Relaxed surfaces of NaReN2 (P63/mmc)

Miller indices refer to the conventional cell with roughly a = 2.9 Å, c = 12.0 Å. A slab's termination, or an adsorbate's site, needn't be the most stable one. Unless it was free, the lattice is the bulk crystal's, which may come from another functional.

A (0001) slab (8 N, 4 Na and 4 Re atoms), relaxed in r2SCAN+rVV10:
16
Lattice="2.8414 0 0 0 4.9214 0 0 0 26.6533" pbc="T T F"
Na 0 0.004 7.573
N 0 1.642 9.149
N 1.421 4.103 9.136
Re 1.421 0.827 10.382
Re 0 3.277 10.354
N 0 1.649 11.62
N 1.421 4.095 11.604
Na 1.421 2.465 13.332
Na 0 4.917 13.321
N 1.421 0.812 15.033
N 0 3.287 15.049
Re 0 1.634 16.271
Re 1.421 4.105 16.299
N 1.421 0.818 17.505
N 0 3.28 17.517
Na 1.421 2.456 19.08

A (0001) slab (4 N, 2 Na and 2 Re atoms), relaxed in r2SCAN+rVV10 with the first 3 atoms held:
8
Lattice="2.8414 0 0 -1.4207 2.4607 0 0 0 24.9388" pbc="T T F"
Na 0 0 11.612
N 0 1.64 13.327
Re 1.421 0.82 14.571
N 1.421 0.82 7.514
Re 0 1.64 8.668
N 1.421 0.82 9.935
N 0 1.64 15.82
Na 0 0 17.493

A (11-28) slab (40 N, 20 Na and 20 Re atoms), relaxed in r2SCAN+rVV10:
80
Lattice="4.9214 0 0 0 16.4073 0 0 0 24.3676" pbc="T T F"
N 1.628 2.97 7.23
Na 2.37 5.687 7.189
N 3.294 11.174 7.23
Na 2.551 13.891 7.189
N 3.242 7.757 7.705
N 1.679 15.961 7.705
Re 0.957 1.495 7.853
Re 3.964 9.699 7.853
N 4.126 1.934 8.33
N 0.795 10.137 8.33
Na 4.902 4.394 8.412
Na 0.019 12.597 8.412
Re 3.306 0.232 8.746
N 0.822 6.568 8.721
Re 1.615 8.436 8.746
N 4.1 14.772 8.721
N 1.696 1.183 9.619
Na 2.504 3.396 9.555
Re 4.109 7.428 9.629
N 3.226 9.387 9.619
Na 2.417 11.599 9.555
Re 0.812 15.631 9.629
N 3.285 5.542 9.727
N 1.636 13.746 9.727
N 4.106 0.072 10.561
Re 1.638 6.388 10.642
N 0.816 8.275 10.561
Re 3.283 14.591 10.642
Na 4.899 2.347 10.688
Na 0.023 10.55 10.688
N 0.811 4.52 10.795
N 4.11 12.724 10.795
N 3.273 7.285 11.503
N 1.648 15.488 11.503
Na 2.454 1.338 11.719
Re 4.095 5.42 11.662
Na 2.468 9.542 11.719
Re 0.827 13.624 11.662
N 3.271 3.553 11.83
N 1.651 11.757 11.83
N 0.81 6.296 12.538
N 4.111 14.5 12.538
Na 0.007 0.308 12.649
Na 4.914 8.511 12.649
Re 1.634 4.429 12.706
Re 3.287 12.633 12.706
N 0.812 2.565 12.865
N 4.109 10.768 12.865
N 3.272 5.329 13.573
N 1.65 13.533 13.573
Re 4.099 3.462 13.726
Na 2.438 7.503 13.68
Re 0.823 11.665 13.726
Na 2.483 15.706 13.68
N 3.276 1.574 13.807
N 1.645 9.778 13.807
N 0.824 4.307 14.64
N 4.097 12.511 14.64
N 0.765 0.463 14.749
Re 1.649 2.422 14.739
N 4.156 8.666 14.749
Re 3.273 10.625 14.739
Na 0.043 6.454 14.813
Na 4.878 14.657 14.813
Re 4.076 1.414 15.621
N 3.282 3.281 15.646
Re 0.845 9.617 15.621
N 1.639 11.485 15.646
Na 2.442 5.456 15.955
N 1.665 7.916 16.037
Na 2.48 13.659 15.955
N 3.256 16.119 16.037
Re 1.503 0.151 16.514
Re 3.418 8.354 16.514
N 0.782 2.092 16.663
N 4.14 10.296 16.663
N 4.088 6.879 17.138
N 0.833 15.083 17.138
Na 4.831 4.162 17.179
Na 0.09 12.366 17.179

A (10-13) slab (40 N, 20 Na and 20 Re atoms), relaxed in r2SCAN+rVV10:
80
Lattice="5.6827 0 0 1.4207 13.9471 0 0 0 25.2587" pbc="T T F"
Na 5.68 0.372 7.179
N 4.256 11.155 7.617
N 1.409 11.384 7.787
N 2.841 4.418 8.021
Na 1.432 6.591 8.096
Na 4.256 6.586 8.103
N 5.683 4.48 8.155
Re 1.404 3.171 8.476
Re 4.278 3.172 8.476
N 5.698 8.422 8.591
N 2.829 8.498 8.591
Re 4.312 9.88 8.759
Re 1.375 9.97 8.785
N 1.414 1.179 8.952
N 4.267 1.182 8.952
Na 2.897 12.736 9.235
Na 5.626 12.76 9.254
N 2.846 10.418 10.108
N 5.675 10.423 10.15
Re 2.841 1.677 10.365
Re 5.682 1.677 10.38
N 1.42 3.202 10.404
N 4.262 3.203 10.404
Na 2.841 5.136 10.485
Na 5.683 5.144 10.508
N 1.428 6.942 10.736
N 4.257 6.943 10.733
Re 2.84 8.418 10.751
Re 5.686 8.404 10.761
N 1.42 13.7 11.048
N 4.26 13.699 11.05
Na 1.429 11.418 11.609
Na 4.251 11.403 11.627
N 1.426 8.996 12.105
N 4.259 8.995 12.106
Re 1.417 0.348 12.439
Re 4.263 0.347 12.441
N 2.841 1.822 12.422
N 5.682 1.825 12.433
Na 1.421 3.718 12.629
Na 4.262 3.718 12.629
N 2.842 5.61 12.826
N 5.683 5.613 12.837
Re 1.424 7.087 12.819
Re 4.261 7.088 12.818
N 2.836 12.387 13.153
N 5.686 12.387 13.153
Na 2.833 9.965 13.65
Na 5.694 9.979 13.632
N 2.842 7.683 14.21
N 5.684 7.683 14.209
N 1.414 0.493 14.523
N 4.267 0.492 14.526
Re 1.422 12.964 14.508
Re 4.259 12.978 14.498
Na 2.841 2.291 14.75
Na 5.683 2.299 14.774
N 1.421 4.233 14.854
N 4.262 4.232 14.854
Re 2.842 5.758 14.879
Re 5.684 5.758 14.894
N 4.269 10.959 15.109
N 1.416 10.964 15.151
Na 1.365 8.646 16.023
Na 4.319 8.622 16.005
N 1.427 6.256 16.306
N 4.257 6.254 16.307
Re 2.887 11.412 16.473
Re 5.632 11.502 16.499
N 1.433 12.884 16.667
N 4.247 12.961 16.668
Re 1.437 4.264 16.783
Re 4.246 4.263 16.783
N 2.842 2.955 17.104
Na 1.41 0.844 17.163
Na 4.269 0.849 17.156
N 5.683 3.017 17.238
N 2.853 9.998 17.472
N 5.689 10.227 17.642
Na 2.844 7.064 18.08

A (10-14) slab (24 N, 12 Na and 12 Re atoms), relaxed in r2SCAN+rVV10:
48
Lattice="2.8414 0 0 0 15.3918 0 0 0 25.5402" pbc="T T F"
N 1.421 2.705 7.431
Re 0 1.395 7.666
Na 0 4.879 7.737
Na 0 12.463 7.825
N 0 14.796 7.855
N 0 9.671 8.047
N 1.421 6.698 8.442
Re 0 8.132 8.851
Re 1.421 15.077 9.331
N 0 1.196 9.583
N 1.421 13.053 9.713
Na 1.421 3.099 9.907
Na 1.421 10.718 9.869
N 1.421 8.39 10.275
N 0 4.86 10.351
Re 1.421 6.319 10.575
Re 0 13.458 11.18
N 1.421 14.928 11.373
N 0 11.468 11.658
Na 0 1.418 11.854
Na 0 9.134 11.905
N 0 6.709 11.995
N 1.421 3.254 12.296
Re 0 4.726 12.447
Re 1.421 11.895 13.093
N 0 13.367 13.244
N 1.421 9.913 13.545
Na 1.421 7.488 13.636
Na 1.421 15.204 13.686
N 1.421 5.153 13.882
N 0 1.694 14.167
Re 1.421 3.163 14.361
Re 0 10.303 14.965
N 1.421 11.761 15.19
N 0 8.232 15.265
Na 0 13.523 15.633
Na 0 5.904 15.672
N 0 3.569 15.827
N 1.421 0.034 15.957
Re 0 1.545 16.209
Re 1.421 8.49 16.689
N 0 9.924 17.098
N 1.421 6.95 17.493
N 1.421 1.826 17.686
Na 1.421 4.159 17.715
Na 1.421 11.743 17.804
Re 1.421 15.226 17.874
N 0 13.916 18.109
